Relaxed surfaces of Fe13Ir3 (Pm-3m)

Miller indices refer to the conventional cell with roughly a = 5.8 Å. A slab's termination, or an adsorbate's site, needn't be the most stable one. Unless it was free, the lattice is the bulk crystal's, which may come from another functional.

A (211) slab (65 Fe and 15 Ir atoms, net moment 202.5 μB), relaxed in r2SCAN with the first 32 atoms held:
80
Lattice="8.2586 0 0 0 10.1146 0 0 0 25.0864" pbc="T T F"
Ir 0 0 10.749
Fe 4.129 0 10.749
Fe 0 2.538 10.723
Fe 4.129 2.502 10.749
Fe 0 5.057 10.749
Fe 4.129 5.057 10.749
Fe 4.129 7.613 10.749
Fe 0 7.577 10.774
Fe 2.087 0.834 11.928
Fe 6.172 0.834 11.928
Ir 2.065 3.372 11.941
Ir 6.194 3.372 11.941
Fe 2.065 8.429 11.941
Fe 6.194 8.429 11.941
Fe 2.043 5.909 11.954
Fe 6.216 5.909 11.954
Fe 0 1.686 13.133
Fe 4.129 1.686 13.133
Fe 0 4.241 13.133
Fe 0 6.743 13.133
Ir 4.129 6.743 13.133
Fe 0 9.245 13.133
Fe 4.129 9.281 13.107
Fe 4.129 4.205 13.158
Ir 2.065 0 14.325
Ir 6.194 0 14.325
Fe 2.087 2.538 14.338
Fe 6.172 2.538 14.338
Fe 2.065 5.057 14.325
Fe 6.194 5.057 14.325
Fe 2.043 7.577 14.312
Fe 6.216 7.577 14.312
Fe 2.061 2.377 7.222
Fe 6.198 2.377 7.222
Fe 2.041 7.44 7.164
Fe 6.218 7.44 7.164
Fe 2.036 4.902 7.276
Fe 6.222 4.902 7.276
Ir 2.061 9.969 7.304
Ir 6.197 9.969 7.304
Fe 4.129 0.84 8.318
Fe 0 0.889 8.287
Fe 0 3.402 8.32
Ir 4.129 3.377 8.311
Fe 0 5.92 8.297
Fe 4.129 5.925 8.282
Fe 4.129 8.435 8.293
Fe 0 8.452 8.306
Fe 2.062 1.686 9.54
Fe 6.196 1.686 9.54
Fe 2.033 4.194 9.545
Fe 6.225 4.194 9.545
Ir 2.062 6.736 9.546
Ir 6.196 6.736 9.546
Fe 2.097 9.266 9.595
Fe 6.161 9.266 9.595
Fe 0 0.848 15.541
Fe 4.129 0.906 15.494
Ir 0 3.381 15.516
Fe 4.129 3.381 15.517
Fe 0 5.925 15.456
Fe 4.129 5.881 15.506
Fe 0 8.445 15.528
Fe 4.129 8.443 15.53
Fe 2.104 4.164 16.742
Fe 6.155 4.164 16.742
Fe 2.049 1.671 16.777
Fe 6.209 1.671 16.777
Ir 2.069 6.723 16.755
Ir 6.19 6.723 16.755
Fe 2.039 9.274 16.787
Fe 6.22 9.274 16.787
Fe 0 5.184 17.693
Fe 0 0.149 17.81
Ir 4.129 0.185 17.773
Fe 4.129 2.72 17.848
Fe 4.129 5.224 17.781
Fe 0 7.771 17.834
Fe 4.129 7.783 17.85
Fe 0 2.677 17.889

A (111) slab (52 Fe and 12 Ir atoms, net moment 160 μB), relaxed in r2SCAN with the first 24 atoms held:
64
Lattice="8.2586 0 0 4.1293 7.1521 0 0 0 26.9903" pbc="T T F"
Fe 4.129 2.384 11.347
Fe 8.259 2.359 11.383
Fe 6.172 5.973 11.383
Fe 10.345 5.973 11.383
Fe 0 0 12.217
Ir 4.129 0 12.217
Ir 2.065 3.576 12.217
Ir 6.194 3.576 12.217
Fe 2.043 1.179 13.051
Fe 6.216 1.179 13.051
Fe 4.129 4.794 13.051
Fe 8.259 4.768 13.087
Fe 4.129 2.384 13.903
Fe 8.259 2.384 13.903
Fe 6.194 5.96 13.903
Fe 10.323 5.96 13.903
Fe 0 0 14.719
Fe 6.216 3.589 14.755
Fe 10.301 3.589 14.755
Fe 8.259 7.127 14.755
Ir 2.065 1.192 15.589
Ir 6.194 1.192 15.589
Ir 4.129 4.768 15.589
Fe 8.259 4.768 15.589
Fe 0 0 7.442
Fe 4.129 0.033 7.361
Fe 2.093 3.56 7.361
Fe 6.165 3.56 7.361
Fe 2.1 1.212 8.1
Fe 6.159 1.212 8.1
Fe 4.129 4.728 8.1
Fe 8.259 4.768 8.135
Fe 4.129 2.384 8.782
Ir 8.259 2.376 8.772
Ir 6.187 5.964 8.772
Ir 10.33 5.964 8.772
Fe 4.129 0.03 9.699
Fe 2.091 3.561 9.699
Fe 6.168 3.561 9.699
Fe 0 0 9.769
Fe 2.067 1.193 10.542
Fe 6.192 1.193 10.542
Fe 4.129 4.766 10.542
Fe 8.259 4.768 10.537
Fe 4.129 2.384 16.437
Fe 8.259 2.408 16.412
Fe 6.214 5.948 16.412
Fe 10.303 5.948 16.412
Fe 0 0 17.276
Fe 4.129 0.007 17.278
Fe 2.071 3.572 17.278
Fe 6.188 3.572 17.278
Fe 2.115 1.221 18.235
Fe 6.144 1.221 18.235
Fe 4.129 4.71 18.235
Fe 8.259 4.768 18.168
Fe 4.129 2.384 18.889
Ir 8.259 2.382 18.877
Ir 6.192 5.961 18.877
Ir 10.325 5.961 18.877
Fe 0 0 19.68
Fe 6.197 3.578 19.66
Fe 10.32 3.578 19.66
Fe 8.259 7.149 19.66

A (210) slab (52 Fe and 12 Ir atoms, net moment 163.2 μB), relaxed in r2SCAN with the first 24 atoms held:
64
Lattice="5.8397 0 0 0 13.058 0 0 0 24.1204" pbc="T T F"
Fe 0 0 10.431
Ir 2.92 0 10.431
Ir 0 6.529 10.431
Fe 2.92 6.529 10.431
Fe 1.444 1.966 11.063
Fe 4.395 1.966 11.063
Fe 1.444 8.509 11.091
Fe 4.395 8.509 11.091
Fe 0 3.917 11.737
Ir 2.92 3.917 11.737
Fe 0 10.446 11.737
Fe 2.92 10.446 11.737
Fe 1.444 5.869 12.411
Fe 4.395 5.869 12.411
Fe 1.444 12.384 12.383
Fe 4.395 12.384 12.383
Ir 0 1.306 13.043
Fe 2.92 1.306 13.043
Fe 0 7.835 13.043
Ir 2.92 7.835 13.043
Fe 1.444 3.285 13.703
Fe 4.395 3.285 13.703
Fe 1.444 9.8 13.675
Fe 4.395 9.8 13.675
Fe 1.45 9.827 7.246
Fe 4.389 9.827 7.246
Fe 1.429 3.2 7.315
Fe 4.411 3.2 7.315
Fe 0 5.166 7.816
Fe 2.92 11.757 7.831
Ir 2.92 5.141 7.878
Ir 0 11.743 7.899
Fe 1.442 0.686 8.421
Fe 4.398 0.686 8.421
Fe 1.456 7.156 8.393
Fe 4.384 7.156 8.393
Fe 2.92 2.581 9.13
Fe 0 9.124 9.11
Ir 2.92 9.117 9.098
Fe 0 2.611 9.153
Fe 1.44 4.547 9.784
Fe 4.399 4.547 9.784
Fe 1.443 11.086 9.823
Fe 4.396 11.086 9.823
Fe 2.92 5.219 14.346
Fe 0 5.217 14.365
Ir 2.92 11.736 14.366
Fe 0 11.762 14.357
Fe 1.444 0.67 15.014
Fe 4.396 0.67 15.014
Fe 1.443 7.172 14.978
Fe 4.397 7.172 14.978
Ir 0 9.171 15.647
Fe 0 2.608 15.734
Ir 2.92 2.654 15.666
Fe 2.92 9.097 15.793
Fe 1.424 4.623 16.3
Fe 4.415 4.623 16.3
Fe 1.44 11.141 16.331
Fe 4.4 11.141 16.331
Fe 0 0.072 16.83
Fe 2.92 0.141 16.834
Ir 2.92 6.559 16.852
Fe 0 6.788 16.855

A (100) slab (26 Fe and 6 Ir atoms, net moment 81.9 μB), relaxed in r2SCAN with the first 16 atoms held:
32
Lattice="5.8397 0 0 0 5.8397 0 0 0 24.5551" pbc="T T F"
Fe 0 0 10.08
Ir 2.92 0 10.08
Ir 0 2.92 10.08
Fe 2.92 2.92 10.08
Fe 1.444 1.444 11.555
Fe 4.395 1.444 11.555
Fe 1.444 4.395 11.555
Fe 4.395 4.395 11.555
Fe 0 0 13
Fe 2.92 0 13
Fe 0 2.92 13
Ir 2.92 2.92 13
Fe 1.444 1.444 14.444
Fe 4.395 1.444 14.444
Fe 1.444 4.395 14.444
Fe 4.395 4.395 14.444
Fe 0 0 7.244
Fe 2.92 0 7.17
Fe 0 2.92 7.17
Ir 2.92 2.92 7.229
Fe 1.449 1.449 8.566
Fe 4.391 1.449 8.566
Fe 1.449 4.391 8.566
Fe 4.391 4.391 8.566
Fe 2.92 2.92 15.945
Fe 0 0 15.975
Ir 2.92 0 15.969
Ir 0 2.92 15.969
Fe 1.493 1.493 17.344
Fe 4.347 1.493 17.344
Fe 1.493 4.347 17.344
Fe 4.347 4.347 17.344
